Relaxed crystal structures

NiNb2N4 (Fd-3m), relaxed in r2SCAN:
{"group": "Fd-3m", "origin": 2, "cell": {"a": 8.694}, "sites": [["Ni", "8a", 0.125, 0.125, 0.125], ["Nb", "16d", 0.5, 0.5, 0.5], ["N", "32e", 0.2591, 0.2591, 0.2591]]}

NiNb2N4 (Pbam), relaxed in r2SCAN:
{"group": "Pbam", "cell": {"a": 5.383, "b": 8.335, "c": 3.074}, "sites": [["Ni", "2a", 0, 0, 0], ["Nb", "4h", 0.106, 0.3232, 0.5], ["N", "4g", 0.1128, 0.7864, 0], ["N", "4h", 0.2479, 0.5465, 0.5]]}

NiNb2N4 (C2/m), relaxed in r2SCAN:
{"group": "C2/m", "cell": {"a": 10.522, "b": 3.611, "c": 6.145, "beta": 128.37}, "sites": [["Ni", "2c", 0, 0, 0.5], ["Nb", "4i", 0.165, 0, 0.0947], ["N", "4i", 0.0523, 0, 0.257], ["N", "4i", 0.7727, 0, 0.1959]]}

NiNb2N4 (P-1), relaxed in r2SCAN:
{"group": "P-1", "cell": {"a": 5.966, "b": 3.185, "c": 5.27, "alpha": 92.54, "beta": 72.93, "gamma": 61.93}, "sites": [["Ni", "1g", 0, 0.5, 0.5], ["Nb", "2i", 0.2802, -0.0002, -0.0783], ["N", "2i", 0.8503, 0.429, 0.2354], ["N", "2i", 0.3204, 0.3785, 0.2134]]}

NiNb2N4 (P1), relaxed in r2SCAN:
{"group": "P1", "cell": {"a": 4.222, "b": 4.124, "c": 5.405, "alpha": 111.38, "beta": 112.3, "gamma": 90.04}, "sites": [["Ni", "1a", 0, 0, 0.5], ["Nb", "1a", 0.4223, 0.4566, 0.3973], ["Nb", "1a", 0.7002, 0.1555, 0.9166], ["N", "1a", 0.2219, 0.2302, 0.9594], ["N", "1a", 0.4882, 0.9829, 0.4633], ["N", "1a", 0.6683, 0.6826, 0.8606], ["N", "1a", 0.9354, 0.4392, 0.3786]]}

NiNb2N4 (P2/c), relaxed in r2SCAN:
{"group": "P2/c", "cell": {"a": 5.703, "b": 5.685, "c": 5.751, "beta": 118.29}, "sites": [["Ni", "2e", 0, 0.8503, 0.25], ["Nb", "2f", 0.5, 0.8732, 0.25], ["Nb", "2e", 0, 0.3711, 0.25], ["N", "4g", 0.2128, 0.622, 0.1862], ["N", "4g", 0.2641, 0.0926, 0.3298]]}

NiNb2N4 (P4122), relaxed in r2SCAN:
{"group": "P4_122", "cell": {"a": 5.684, "c": 10.215}, "sites": [["Ni", "4a", 0, 0.257, 0], ["Nb", "4a", 0, 0.7448, 0], ["Nb", "4b", 0.5, 0.2444, 0], ["N", "8d", 0.2343, 0.0197, 0.0391], ["N", "8d", 0.2388, 0.4899, 0.9664]]}

NiNb2N4 (C2/m), relaxed in r2SCAN:
{"group": "C2/m", "cell": {"a": 10.371, "b": 3.836, "c": 42.653, "beta": 97.66}, "sites": [["Nb", "4i", 0.8773, 0, 0.0145], ["Nb", "4i", 0.2333, 0, 0.0611], ["Nb", "4i", 0.9279, 0, 0.1076], ["Nb", "4i", 0.2052, 0, 0.1367], ["Nb", "4i", 0.9004, 0, 0.1831], ["Nb", "4i", 0.2576, 0, 0.2299], ["Nb", "4i", 0.0112, 0, 0.2586], ["Nb", "4i", 0.3657, 0, 0.3056], ["Nb", "4i", 0.0659, 0, 0.3508], ["Nb", "4i", 0.3415, 0, 0.3831], ["N", "4i", 0.0626, 0, 0.029], ["N", "4i", 0.317, 0, 0.0183], ["N", "4i", 0.7978, 0, 0.0611], ["N", "4i", 0.0976, 0, 0.0932], ["N", "4i", 0.3637, 0, 0.104], ["N", "4i", 0.0359, 0, 0.1513], ["N", "4i", 0.7697, 0, 0.1405], ["N", "4i", 0.3361, 0, 0.1834], ["N", "4i", 0.0718, 0, 0.2155], ["N", "4i", 0.8178, 0, 0.2263], ["N", "4i", 0.1969, 0, 0.2735], ["N", "4i", 0.4515, 0, 0.263], ["N", "4i", 0.9308, 0, 0.3061], ["N", "4i", 0.2306, 0, 0.337], ["N", "4i", 0.4905, 0, 0.3512], ["N", "4i", 0.1562, 0, 0.3946], ["N", "4i", 0.8579, 0, 0.3941], ["N", "4i", 0.502, 0, 0.4242], ["N", "4i", 0.7446, 0, 0.4579], ["N", "4i", 0.0743, 0, 0.4728], ["Ni", "4i", 0.9842, 0, 0.4308], ["Ni", "4i", 0.6778, 0, 0.4123], ["Ni", "4i", 0.566, 0, 0.4713], ["Ni", "4i", 0.9003, 0, 0.4828], ["Ni", "4i", 0.2464, 0, 0.4638]]}

NiNb2N4 (C2/m), relaxed in r2SCAN:
{"group": "C2/m", "cell": {"a": 10.407, "b": 3.804, "c": 43.187, "beta": 89.51}, "sites": [["Nb", "4i", 0.8692, 0, 0.0142], ["Nb", "4i", 0.1964, 0, 0.0599], ["Nb", "4i", 0.8659, 0, 0.1058], ["Nb", "4i", 0.1257, 0, 0.1341], ["Nb", "4i", 0.7953, 0, 0.18], ["Nb", "4i", 0.1222, 0, 0.2253], ["Nb", "4i", 0.8611, 0, 0.2545], ["Nb", "4i", 0.1893, 0, 0.2993], ["Nb", "4i", 0.8581, 0, 0.3481], ["Nb", "4i", 0.1172, 0, 0.3718], ["N", "4i", 0.0456, 0, 0.0285], ["N", "4i", 0.3054, 0, 0.018], ["N", "4i", 0.7629, 0, 0.06], ["N", "4i", 0.0433, 0, 0.0915], ["N", "4i", 0.3024, 0, 0.102], ["N", "4i", 0.9483, 0, 0.1484], ["N", "4i", 0.6892, 0, 0.138], ["N", "4i", 0.2287, 0, 0.1799], ["N", "4i", 0.9459, 0, 0.2114], ["N", "4i", 0.6864, 0, 0.2219], ["N", "4i", 0.0378, 0, 0.2682], ["N", "4i", 0.2975, 0, 0.2577], ["N", "4i", 0.754, 0, 0.2998], ["N", "4i", 0.032, 0, 0.3305], ["N", "4i", 0.2911, 0, 0.3422], ["N", "4i", 0.9393, 0, 0.3883], ["N", "4i", 0.6746, 0, 0.3776], ["N", "4i", 0.1666, 0, 0.4227], ["N", "4i", 0.8167, 0, 0.4501], ["N", "4i", 0.0333, 0, 0.4725], ["Ni", "4i", 0.6865, 0, 0.4204], ["Ni", "4i", 0.9886, 0, 0.4313], ["Ni", "4i", 0.2937, 0, 0.4542], ["Ni", "4i", 0.5364, 0, 0.4733], ["Ni", "4i", 0.8673, 0, 0.4914]]}

NiNb2N4 (C2/c), relaxed in r2SCAN:
{"group": "C2/c", "cell": {"a": 5.675, "b": 11.614, "c": 5.646, "beta": 118.49}, "sites": [["Ni", "4e", 0, 0.6626, 0.25], ["Nb", "4e", 0, 0.2003, 0.25], ["Nb", "4e", 0, 0.9403, 0.25], ["N", "8f", 0.1804, 0.7921, 0.1795], ["N", "8f", 0.2794, 0.5588, 0.3101]]}

NiNb2N4 (Immm), relaxed in r2SCAN:
{"group": "Immm", "cell": {"a": 3.882, "b": 3.208, "c": 16.168}, "sites": [["Ni", "2a", 0, 0, 0], ["Nb", "4j", 0.5, 0, 0.3166], ["N", "4i", 0, 0, 0.1087], ["N", "4i", 0, 0, 0.2804]]}

NiNb2N4 (P-1), relaxed in r2SCAN:
{"group": "P-1", "cell": {"a": 5.685, "b": 5.746, "c": 5.766, "alpha": 61.06, "beta": 88.53, "gamma": 89.76}, "sites": [["Ni", "2i", 0.149, 0.4959, 0.2531], ["Nb", "2i", 0.1301, 0.9683, 0.2636], ["Nb", "2i", 0.368, 0.4996, 0.7696], ["N", "2i", 0.0907, 0.239, 0.826], ["N", "2i", 0.0956, 0.7655, 0.6708], ["N", "2i", 0.3756, 0.2828, 0.1866], ["N", "2i", 0.3812, 0.7089, 0.3073]]}

NiTa2N4 (P2/c), no spin, relaxed in r2SCAN:
{"group": "P2/c", "cell": {"a": 5.711, "b": 5.691, "c": 5.744, "beta": 118.95}, "sites": [["Ni", "2e", 0, 0.1404, 0.25], ["Ta", "2e", 0, 0.6289, 0.25], ["Ta", "2f", 0.5, 0.1275, 0.25], ["N", "4g", 0.2103, 0.373, 0.1851], ["N", "4g", 0.2685, 0.1012, 0.8268]]}

NiNb2N4 (Pmc21), relaxed in r2SCAN:
{"group": "Pmc2_1", "cell": {"a": 3.083, "b": 5.343, "c": 9.517}, "sites": [["Ni", "2a", 0, 0.1765, 0], ["Nb", "2a", 0, 0.1956, 0.2913], ["Nb", "2b", 0.5, 0.32, 0.7122], ["N", "2a", 0, 0.1364, 0.6318], ["N", "2a", 0, 0.4691, 0.8596], ["N", "2b", 0.5, 0.0099, 0.876], ["N", "2b", 0.5, 0.3281, 0.1422]]}

NiNb2N4 (P-1), relaxed in r2SCAN:
{"group": "P-1", "cell": {"a": 3.007, "b": 5.632, "c": 29.8, "alpha": 87.97, "beta": 87.12, "gamma": 90}, "sites": [["Ni", "2i", -0.0001, 0.2386, 0], ["Ni", "2i", 0.2754, 0.1908, 0.3529], ["Ni", "2i", 0.3729, 0.6769, 0.3529], ["Nb", "2i", 0.0829, 0.5311, 0.8336], ["Nb", "2i", 0.135, 0.5508, 0.7291], ["Nb", "2i", 0.1363, 0.0513, 0.7264], ["Nb", "2i", 0.4065, 0.9649, 0.1877], ["Nb", "2i", 0.4599, 0.485, 0.0804], ["Nb", "2i", 0.4587, 0.9845, 0.083], ["N", "2i", 0.0306, 0.2538, 0.9387], ["N", "2i", 0.0305, 0.769, 0.9387], ["N", "2i", 0.1075, 0.272, 0.7831], ["N", "2i", 0.1086, 0.8092, 0.7831], ["N", "2i", 0.0898, 0.1646, 0.4483], ["N", "2i", 0.1603, 0.1745, 0.4114], ["N", "2i", 0.353, 0.2026, 0.2928], ["N", "2i", 0.3552, 0.6877, 0.2928], ["N", "2i", 0.4316, 0.2426, 0.137], ["N", "2i", 0.4318, 0.7062, 0.137], ["N", "2i", 0.5367, 0.3326, 0.5516], ["N", "2i", 0.5703, 0.3287, 0.5886]]}

NiNb3N4 (Immm), relaxed in r2SCAN:
{"group": "Immm", "cell": {"a": 3.001, "b": 5.632, "c": 21.074}, "sites": [["Ni", "4g", 0, 0.2388, 0], ["Nb", "4i", 0, 0, 0.3864], ["Nb", "4j", 0.5, 0, 0.1171], ["Nb", "4j", 0.5, 0, 0.265], ["N", "8l", 0, 0.2425, 0.0865], ["N", "8l", 0, 0.232, 0.3065]]}
